Relaxed surfaces of MgIr2PtGe2 (Pnma)

Miller indices refer to the conventional cell with roughly a = 6.5 Å, b = 4.1 Å, c = 14.3 Å. A slab's termination, or an adsorbate's site, needn't be the most stable one. Unless it was free, the lattice is the bulk crystal's, which may come from another functional.

A (001) slab (8 Ge, 8 Ir, 4 Mg and 4 Pt atoms), relaxed in RPBE:
24
Lattice="4.1556 0 0 0 6.7931 0 0 0 26.7074" pbc="T T F"
Mg 1.039 6.021 7.39
Pt 3.117 3.744 7.524
Ge 1.039 2.258 7.628
Ir 3.117 1.006 8.249
Ge 3.117 5.571 9.263
Ir 1.039 4.156 9.408
Ir 1.039 0.425 10.361
Ge 3.117 1.939 10.521
Ir 3.117 4.194 11.399
Ge 1.039 5.324 12.057
Pt 3.117 0.203 12.404
Mg 1.039 2.406 12.515
Mg 3.117 4.387 14.193
Pt 1.039 6.59 14.303
Ge 3.117 1.469 14.65
Ir 1.039 2.599 15.308
Ge 1.039 4.854 16.186
Ir 3.117 6.368 16.346
Ir 3.117 2.637 17.3
Ge 1.039 1.222 17.444
Ir 1.039 5.787 18.458
Ge 3.117 4.535 19.079
Pt 1.039 3.049 19.183
Mg 3.117 0.772 19.317

A (001) slab with H added as an adsorbate (16 Ge, 1 H, 16 Ir, 8 Mg and 8 Pt atoms), relaxed in RPBE with the first 32 atoms held:
49
Lattice="4.1556 6.7931 0 -4.1556 6.7931 0 0 0 26.7074" pbc="T T F"
Mg -3.117 6.021 6.14
Mg 1.039 6.021 6.14
Pt -1.039 3.744 6.274
Pt -1.039 10.537 6.274
Ge 1.039 2.258 6.378
Ge 1.039 9.052 6.378
Ir -1.039 7.799 6.999
Ir 3.117 7.799 6.999
Ge -1.039 5.571 8.013
Ge 3.117 5.571 8.013
Ir 1.039 4.156 8.158
Ir 1.039 10.949 8.158
Ir -3.117 7.218 9.111
Ir 1.039 7.218 9.111
Ge -1.039 1.939 9.271
Ge -1.039 8.732 9.271
Ir -1.039 4.194 10.149
Ir -1.039 10.987 10.149
Ge -3.117 5.324 10.807
Ge 1.039 5.324 10.807
Pt -1.039 6.997 11.154
Pt 3.117 6.997 11.154
Mg 1.039 2.406 11.265
Mg 1.039 9.199 11.265
Mg -1.039 4.387 12.943
Mg -1.039 11.18 12.943
Pt -3.117 6.59 13.053
Pt 1.039 6.59 13.053
Ge -1.039 8.262 13.4
Ge 3.117 8.262 13.4
Ir 1.039 2.599 14.058
Ir 1.039 9.392 14.058
Ge 1.038 4.864 14.932
Ge 1.038 11.638 14.99
Ir -1.061 6.351 15.112
Ir 3.137 6.351 15.11
Ir -1.034 2.697 16.047
Ir -1.043 9.485 16.046
Ge 1.041 8.046 16.177
Ge -3.118 8.099 16.204
Ir 1.039 5.837 17.197
Ir -3.115 5.954 17.336
Ge -1.042 4.571 17.799
Ge -1.036 11.362 17.789
Pt 1.039 3.139 17.941
Pt 1.039 9.886 17.911
Mg -1.006 7.625 18.072
Mg 3.085 7.625 18.072
H -3.137 6.561 18.878

A (001) slab with H added as an adsorbate (16 Ge, 1 H, 16 Ir, 8 Mg and 8 Pt atoms), relaxed in RPBE with the first 32 atoms held:
49
Lattice="4.1556 6.7931 0 -4.1556 6.7931 0 0 0 26.7074" pbc="T T F"
Mg -3.117 6.021 6.14
Mg 1.039 6.021 6.14
Pt -1.039 3.744 6.274
Pt -1.039 10.537 6.274
Ge 1.039 2.258 6.378
Ge 1.039 9.052 6.378
Ir -1.039 7.799 6.999
Ir 3.117 7.799 6.999
Ge -1.039 5.571 8.013
Ge 3.117 5.571 8.013
Ir 1.039 4.156 8.158
Ir 1.039 10.949 8.158
Ir -3.117 7.218 9.111
Ir 1.039 7.218 9.111
Ge -1.039 1.939 9.271
Ge -1.039 8.732 9.271
Ir -1.039 4.194 10.149
Ir -1.039 10.987 10.149
Ge -3.117 5.324 10.807
Ge 1.039 5.324 10.807
Pt -1.039 6.997 11.154
Pt 3.117 6.997 11.154
Mg 1.039 2.406 11.265
Mg 1.039 9.199 11.265
Mg -1.039 4.387 12.943
Mg -1.039 11.18 12.943
Pt -3.117 6.59 13.053
Pt 1.039 6.59 13.053
Ge -1.039 8.262 13.4
Ge 3.117 8.262 13.4
Ir 1.039 2.599 14.058
Ir 1.039 9.392 14.058
Ge 1.039 11.661 14.927
Ge 1.036 4.853 14.954
Ir -1.031 6.386 15.114
Ir 3.103 6.383 15.111
Ir -1.021 2.689 16.039
Ir -1.052 9.469 16.015
Ge 1.035 8.006 16.218
Ge -3.129 8.059 16.215
Ir -3.119 5.805 17.189
Ir 1.022 5.754 17.24
Ge -1.041 4.539 17.848
Ge -1.07 11.316 17.804
Pt 1.03 9.877 17.89
Mg 3.127 7.608 18.097
Mg -1.092 7.666 18.125
Pt 0.991 2.924 18.186
H -2.515 8.882 19.448

A (001) slab with OH added as an adsorbate (16 Ge, 1 H, 16 Ir, 8 Mg, 1 O and 8 Pt atoms), relaxed in RPBE with the first 32 atoms held:
50
Lattice="4.1556 6.7931 0 -4.1556 6.7931 0 0 0 26.7074" pbc="T T F"
Mg -3.117 6.021 6.14
Mg 1.039 6.021 6.14
Pt -1.039 3.744 6.274
Pt -1.039 10.537 6.274
Ge 1.039 2.258 6.378
Ge 1.039 9.052 6.378
Ir -1.039 7.799 6.999
Ir 3.117 7.799 6.999
Ge -1.039 5.571 8.013
Ge 3.117 5.571 8.013
Ir 1.039 4.156 8.158
Ir 1.039 10.949 8.158
Ir -3.117 7.218 9.111
Ir 1.039 7.218 9.111
Ge -1.039 1.939 9.271
Ge -1.039 8.732 9.271
Ir -1.039 4.194 10.149
Ir -1.039 10.987 10.149
Ge -3.117 5.324 10.807
Ge 1.039 5.324 10.807
Pt -1.039 6.997 11.154
Pt 3.117 6.997 11.154
Mg 1.039 2.406 11.265
Mg 1.039 9.199 11.265
Mg -1.039 4.387 12.943
Mg -1.039 11.18 12.943
Pt -3.117 6.59 13.053
Pt 1.039 6.59 13.053
Ge -1.039 8.262 13.4
Ge 3.117 8.262 13.4
Ir 1.039 2.599 14.058
Ir 1.039 9.392 14.058
Ge 1.039 11.636 14.884
Ge 1.039 4.862 14.961
Ir -1.032 6.36 15.074
Ir 3.11 6.361 15.074
Ir -1.042 2.582 16.085
Ge -3.117 7.986 16.141
Ir -1.036 9.375 16.085
Ge 1.039 8.067 16.308
Ir -3.117 5.729 17.105
Ir 1.039 5.867 17.211
Pt 1.039 3.168 17.818
Ge -1.034 4.569 17.787
Ge -1.044 11.361 17.788
Pt 1.039 9.886 18.001
Mg -1.4 7.665 18.367
Mg 3.475 7.665 18.366
O -3.118 7.362 19.531
H -3.117 6.692 20.236

A (001) slab with OH added as an adsorbate (16 Ge, 1 H, 16 Ir, 8 Mg, 1 O and 8 Pt atoms), relaxed in RPBE with the first 32 atoms held:
50
Lattice="4.1556 6.7931 0 -4.1556 6.7931 0 0 0 26.7074" pbc="T T F"
Mg -3.117 6.021 6.14
Mg 1.039 6.021 6.14
Pt -1.039 3.744 6.274
Pt -1.039 10.537 6.274
Ge 1.039 2.258 6.378
Ge 1.039 9.052 6.378
Ir -1.039 7.799 6.999
Ir 3.117 7.799 6.999
Ge -1.039 5.571 8.013
Ge 3.117 5.571 8.013
Ir 1.039 4.156 8.158
Ir 1.039 10.949 8.158
Ir -3.117 7.218 9.111
Ir 1.039 7.218 9.111
Ge -1.039 1.939 9.271
Ge -1.039 8.732 9.271
Ir -1.039 4.194 10.149
Ir -1.039 10.987 10.149
Ge -3.117 5.324 10.807
Ge 1.039 5.324 10.807
Pt -1.039 6.997 11.154
Pt 3.117 6.997 11.154
Mg 1.039 2.406 11.265
Mg 1.039 9.199 11.265
Mg -1.039 4.387 12.943
Mg -1.039 11.18 12.943
Pt -3.117 6.59 13.053
Pt 1.039 6.59 13.053
Ge -1.039 8.262 13.4
Ge 3.117 8.262 13.4
Ir 1.039 2.599 14.058
Ir 1.039 9.392 14.058
Ge 1.046 4.869 14.907
Ge 1.037 11.648 14.93
Ir -1.048 6.368 15.089
Ir 3.129 6.366 15.086
Ir -1.051 2.658 16.058
Ir -1.018 9.464 16.07
Ge -3.091 8.04 16.227
Ge 1.027 8.08 16.263
Ir -3.105 5.788 17.2
Ir 1.037 5.802 17.162
Ge -1.018 11.354 17.804
Pt 1.03 3.116 17.905
Ge -1.036 4.575 17.853
Mg 3.125 7.561 18.053
Pt 1.122 9.887 18.116
Mg -1.054 7.609 18.245
O 0.099 8.37 19.628
H -0.227 8.918 20.357

A (001) slab (16 Ge, 16 Ir, 8 Mg and 8 Pt atoms), relaxed in RPBE with the first 32 atoms held:
48
Lattice="4.1556 6.7931 0 -4.1556 6.7931 0 0 0 26.7074" pbc="T T F"
Mg -3.117 6.021 6.14
Mg 1.039 6.021 6.14
Pt -1.039 3.744 6.274
Pt -1.039 10.537 6.274
Ge 1.039 2.258 6.378
Ge 1.039 9.052 6.378
Ir -1.039 7.799 6.999
Ir 3.117 7.799 6.999
Ge -1.039 5.571 8.013
Ge 3.117 5.571 8.013
Ir 1.039 4.156 8.158
Ir 1.039 10.949 8.158
Ir -3.117 7.218 9.111
Ir 1.039 7.218 9.111
Ge -1.039 1.939 9.271
Ge -1.039 8.732 9.271
Ir -1.039 4.194 10.149
Ir -1.039 10.987 10.149
Ge -3.117 5.324 10.807
Ge 1.039 5.324 10.807
Pt -1.039 6.997 11.154
Pt 3.117 6.997 11.154
Mg 1.039 2.406 11.265
Mg 1.039 9.199 11.265
Mg -1.039 4.387 12.943
Mg -1.039 11.18 12.943
Pt -3.117 6.59 13.053
Pt 1.039 6.59 13.053
Ge -1.039 8.262 13.4
Ge 3.117 8.262 13.4
Ir 1.039 2.599 14.058
Ir 1.039 9.392 14.058
Ge 1.039 4.853 14.942
Ge 1.039 11.647 14.941
Ir -1.039 6.373 15.098
Ir 3.117 6.374 15.098
Ir -1.04 2.642 16.047
Ir -1.038 9.435 16.047
Ge -3.117 8.018 16.196
Ge 1.039 8.018 16.198
Ir -3.117 5.789 17.209
Ir 1.039 5.791 17.21
Ge -1.038 4.54 17.826
Ge -1.04 11.332 17.827
Pt 1.039 3.048 17.937
Pt 1.039 9.844 17.937
Mg -1.042 7.572 18.071
Mg 3.117 7.572 18.07
